Relaxed surfaces of RuSiEr2Sn2Te (P4/nmm)

Miller indices refer to the conventional cell with roughly a = 4.2 Å, c = 19.1 Å. A slab's termination, or an adsorbate's site, needn't be the most stable one. Unless it was free, the lattice is the bulk crystal's, which may come from another functional.

A (214) slab (24 Er, 12 Ru, 12 Si, 24 Sn and 12 Te atoms), relaxed in r2SCAN:
84
Lattice="9.3632 0 0 3.7453 20.2921 0 0 0 25.0655" pbc="T T F"
Sn 6.908 20.021 7.37
Er 0.435 1.085 7.949
Ru 8.01 3.442 7.91
Te 5.287 11.685 8.013
Te 8.13 14.737 8.021
Si 3.207 2.309 8.146
Si 6.027 4.622 8.189
Er 2.468 10.849 8.282
Sn 2.378 7.714 8.427
Sn 6.539 8.79 8.451
Ru 1.361 3.525 8.781
Er 8.841 5.925 8.801
Sn 8.933 18.647 8.754
Sn 11.807 19.009 9.04
Er 6.117 1.726 9.105
Er 10.664 15.95 9.065
Sn 9.321 9.188 9.316
Ru 4.18 3.985 9.425
Er 7.938 12.028 9.574
Te 4.241 15.471 9.626
Si 2.318 5.413 9.887
Si 8.793 2.974 10.046
Te 10.819 12.985 10.01
Sn 5.476 19.401 10.084
Er 7.04 16.494 10.274
Ru 6.958 4.438 10.373
Er 5.042 6.708 10.497
Sn 3.24 9.442 10.774
Er 4.331 12.507 11.023
Er 2.288 2.252 11.124
Ru 9.809 4.757 11.23
Sn 6.129 9.667 11.23
Sn 8.164 19.999 11.258
Sn 7.321 0.115 11.569
Si 5.105 3.636 11.587
Si 7.925 6.115 11.738
Te 7.009 13.73 11.812
Te 9.793 16.247 11.827
Er 3.353 17.409 11.951
Ru 3.278 5.067 12.068
Er 10.718 7.4 12.106
Sn 8.865 10.194 12.149
Sn 0.499 0.175 12.916
Er 8.009 2.969 12.96
Ru 6.085 5.302 12.998
Er 9.756 13.252 13.115
Te 3.316 14.414 13.238
Si 1.438 4.254 13.328
Te 6.099 16.931 13.254
Si 4.258 6.733 13.478
Sn 2.043 10.254 13.497
Sn 3.234 0.702 13.836
Ru 8.917 5.612 13.835
Sn 4.945 10.662 13.808
Er 7.075 8.117 13.941
Er 8.777 18.154 14.043
Sn 6.124 0.927 14.292
Er 4.321 3.661 14.568
Ru 2.405 5.931 14.693
Er 6.068 14.167 14.791
Si 9.933 7.395 15.02
Sn 7.633 11.26 14.982
Te 11.652 17.676 15.055
Si 7.046 4.956 15.178
Te 8.868 15.19 15.439
Er 5.17 18.633 15.492
Ru 5.183 6.384 15.641
Sn 9.405 1.181 15.75
Er 3.246 8.643 15.96
Sn 10.664 11.652 16.025
Er 11.807 14.711 16.001
Er 9.885 4.444 16.265
Ru 8.002 6.844 16.284
Sn 4.175 12.014 16.312
Sn 2.824 1.579 16.614
Sn 6.986 2.655 16.638
Er 10.64 19.812 16.784
Si 3.336 5.747 16.876
Si 6.156 8.06 16.92
Te 4.979 15.924 17.045
Er 8.928 9.284 17.117
Te 7.822 18.976 17.053
Ru 1.353 6.927 17.156
Sn 6.2 10.64 17.696

A (211) slab (24 Er, 12 Ru, 12 Si, 24 Sn and 12 Te atoms), relaxed in r2SCAN:
84
Lattice="9.3632 0 0 -3.7453 18.9517 0 0 0 26.4581" pbc="T T F"
Te -1.311 11.237 7.864
Er 4.987 1.706 7.953
Sn 0.9 15.14 8.138
Sn -1.786 16.655 8.187
Ru 0.497 0.067 8.358
Si 1.329 17.755 8.394
Sn 5.632 14.333 8.528
Er -1.282 8.308 8.607
Si 7.928 1.247 8.895
Te 1.579 8.642 8.887
Ru 3.247 0.021 9.131
Er 1.375 11.752 9.074
Sn 6.176 5.784 9.19
Sn 3.829 4.161 9.257
Er 4.175 17.164 9.287
Te 4.255 11.184 9.63
Er 1.287 2.364 9.718
Ru 6.07 0.296 9.982
Sn -0.491 5.251 10.2
Er 4.194 8.066 10.34
Si -2.439 18.174 10.368
Sn 2.361 14.619 10.569
Si 4.165 1.627 10.704
Er -2.396 12.158 10.655
Ru 8.803 0.513 10.994
Te 7.018 9.041 11.145
Sn 2.366 5.616 11.309
Er 0.457 17.264 11.278
Sn 5.208 14.921 11.367
Er 6.944 2.934 11.451
Te 0.428 11.388 11.778
Ru 2.309 0.697 11.862
Er 0.515 8.097 11.927
Si 3.216 18.4 12.059
Sn 5.219 5.626 12.186
Sn -1.396 14.899 12.347
Er 3.308 12.306 12.468
Ru 5.169 0.849 12.722
Si 0.406 1.886 12.655
Te 3.264 9.133 12.914
Sn 8.022 5.613 13.035
Er -3.325 17.463 13.197
Er 3.325 3.154 13.261
Sn 1.341 15.004 13.423
Te 6.099 11.485 13.544
Ru 7.939 0.816 13.736
Si -0.406 18.731 13.803
Er 6.055 8.311 13.99
Sn 1.396 5.718 14.111
Sn 4.144 14.991 14.272
Si 6.147 2.217 14.399
Er -0.515 12.52 14.531
Ru 1.436 0.969 14.596
Te -0.428 9.229 14.68
Er 2.419 17.683 15.007
Sn 4.155 5.696 15.091
Sn -2.366 15.001 15.149
Er -0.457 3.353 15.18
Te 2.345 11.576 15.313
Ru 4.306 1.153 15.464
Si 8.944 0.038 15.754
Er 2.396 8.459 15.803
Sn 7.002 5.998 15.889
Si 2.439 2.443 16.09
Er 5.169 12.551 16.118
Sn 0.491 15.366 16.258
Ru 7.039 1.37 16.476
Er -1.287 18.253 16.74
Te 5.109 9.433 16.828
Er 5.188 3.453 17.171
Sn 5.534 16.456 17.201
Ru 0.498 1.644 17.328
Sn 3.187 14.833 17.269
Er -1.375 8.865 17.384
Si 5.181 0.418 17.563
Te -1.579 11.976 17.571
Sn 3.731 6.284 17.93
Er 1.282 12.309 17.851
Ru 3.248 1.599 18.1
Si 8.034 2.863 18.064
Sn 1.786 3.962 18.271
Sn -0.9 5.477 18.32
Er 4.376 18.911 18.505
Te 1.311 9.38 18.594

A (101) slab (12 Er, 6 Ru, 6 Si, 12 Sn and 6 Te atoms), relaxed in r2SCAN with the first 17 atoms held:
42
Lattice="4.1874 0 0 0 19.3182 0 0 0 26.9977" pbc="T T F"
Er 3.141 0.543 11.182
Sn 1.047 3.028 11.734
Sn 3.141 12.66 11.728
Er 1.047 15.145 12.28
Te 3.141 6.48 12.5
Ru 3.141 17.276 12.753
Si 1.047 18.371 12.996
Er 3.141 9.636 13.201
Sn 3.141 2.574 13.778
Sn 1.047 12.206 13.772
Er 1.047 5.144 14.348
Si 3.141 15.727 14.553
Ru 1.047 16.822 14.797
Te 1.047 8.3 15.049
Er 3.141 18.953 15.27
Sn 1.047 2.12 15.822
Sn 3.141 11.752 15.816
Sn 1.047 2.452 8.219
Te 3.141 7.396 8.175
Er 1.047 16.519 8.163
Ru 3.141 18.282 8.755
Si 1.047 19.257 8.793
Sn 3.141 14.33 8.903
Er 3.141 10.096 9.309
Sn 1.047 12.452 9.449
Sn 3.141 3.801 9.763
Er 1.047 6.238 10.157
Si 3.141 16.665 10.449
Ru 1.047 17.742 10.732
Te 1.047 9.109 11.11
Er 1.047 14.261 16.387
Te 3.141 5.598 16.454
Ru 3.141 16.453 16.811
Si 1.047 17.566 17.024
Er 3.141 8.482 17.431
Sn 1.047 11.336 17.815
Sn 3.141 1.79 17.976
Er 1.047 4.398 18.136
Si 3.141 14.991 18.688
Ru 1.047 16.079 18.82
Er 3.141 18.025 19.064
Te 1.047 7.237 19.274

A (310) slab (32 Er, 16 Ru, 16 Si, 32 Sn and 16 Te atoms), relaxed in r2SCAN:
112
Lattice="13.2416 0 0 0 18.859 0 0 0 25.8733" pbc="T T F"
Sn 0.957 15.221 7.65
Ru 9.364 0.033 7.865
Sn 3.348 3.229 8.015
Te 0.658 8.055 8.092
Te 7.3 10.661 8.09
Si 7.345 1.019 8.324
Si 0.492 17.738 8.347
Er 0.599 1.884 8.391
Er 7.439 16.965 8.396
Er 0.703 10.941 8.638
Sn 12.007 13.561 8.621
Er 7.325 7.738 8.674
Sn 5.191 5.214 8.935
Ru 5.383 0.038 9.037
Sn 5.376 14.76 9.051
Ru 11.856 18.786 9.052
Sn 12.08 4.18 9.356
Te 3.44 10.686 9.417
Si 3.275 0.998 9.534
Te 10.053 8.184 9.47
Er 9.795 2.093 9.695
Er 9.76 11.321 9.729
Er 3.091 16.756 9.697
Er 3.15 7.576 9.772
Si 9.924 17.671 9.76
Sn 7.907 4.74 10.017
Sn 1.557 4.834 10.007
Sn 7.899 14.016 10.191
Sn 1.238 13.961 10.306
Ru 1.288 18.855 10.299
Ru 7.946 18.806 10.39
Er 5.897 2.188 10.835
Er 6.024 11.499 10.84
Si 12.54 1.193 10.923
Er 12.631 7.277 10.871
Er 12.574 16.679 10.941
Si 5.907 17.695 10.948
Te 5.9 8.322 11.086
Te 12.514 10.496 11.067
Sn 10.676 14.143 11.223
Sn 4.013 14.061 11.518
Ru 3.944 0.006 11.609
Ru 10.587 0.06 11.656
Sn 4.069 4.768 11.673
Sn 10.518 4.805 11.685
Er 2.013 2.277 12.217
Er 8.666 7.342 12.207
Er 2.068 11.488 12.186
Si 8.559 1.13 12.331
Te 8.593 10.597 12.329
Er 8.641 16.564 12.28
Si 1.962 17.738 12.31
Te 1.943 8.252 12.352
Sn 6.754 4.684 12.849
Ru 0.017 0.103 12.93
Sn 6.648 14.081 12.907
Ru 6.604 18.756 12.944
Sn 13.214 4.778 12.966
Sn 13.108 14.175 13.024
Te 11.27 8.262 13.544
Te 4.677 10.607 13.521
Si 11.304 17.729 13.542
Si 4.659 1.121 13.563
Er 11.221 2.295 13.593
Er 4.552 7.371 13.687
Er 11.196 11.516 13.666
Er 4.608 16.582 13.656
Sn 2.551 14.091 14.2
Sn 9.344 14.054 14.188
Ru 9.276 18.799 14.217
Ru 2.677 18.853 14.265
Sn 2.608 4.798 14.355
Sn 9.187 4.716 14.65
Te 7.348 8.363 14.806
Te 0.721 10.537 14.787
Si 0.714 1.164 14.925
Er 7.288 2.18 14.932
Er 0.597 7.36 15.033
Er 7.231 11.582 15.002
Er 0.724 16.671 15.038
Si 7.322 17.666 14.95
Ru 11.916 0.053 15.484
Ru 5.333 0.004 15.574
Sn 5.383 4.897 15.568
Sn 11.964 4.843 15.682
Sn 5.064 14.025 15.866
Sn 11.956 14.119 15.856
Si 9.938 1.187 16.114
Er 10.102 7.538 16.145
Er 3.471 11.283 16.101
Er 3.53 2.103 16.176
Er 10.068 16.766 16.178
Si 3.345 17.861 16.339
Te 9.81 10.675 16.403
Te 3.181 8.173 16.456
Sn 7.782 14.679 16.517
Ru 8.006 0.073 16.822
Sn 1.245 4.098 16.823
Ru 1.238 18.821 16.836
Sn 1.429 13.645 16.939
Er 5.918 7.918 17.236
Er 12.537 11.121 17.199
Sn 7.855 5.298 17.253
Si 6.129 1.121 17.526
Er 12.424 1.894 17.478
Er 6.021 16.975 17.482
Si 12.517 17.84 17.549
Te 12.562 8.198 17.783
Te 5.962 10.804 17.782
Sn 3.273 15.63 17.858
Ru 10.498 18.826 18.009
Sn 5.664 3.637 18.223
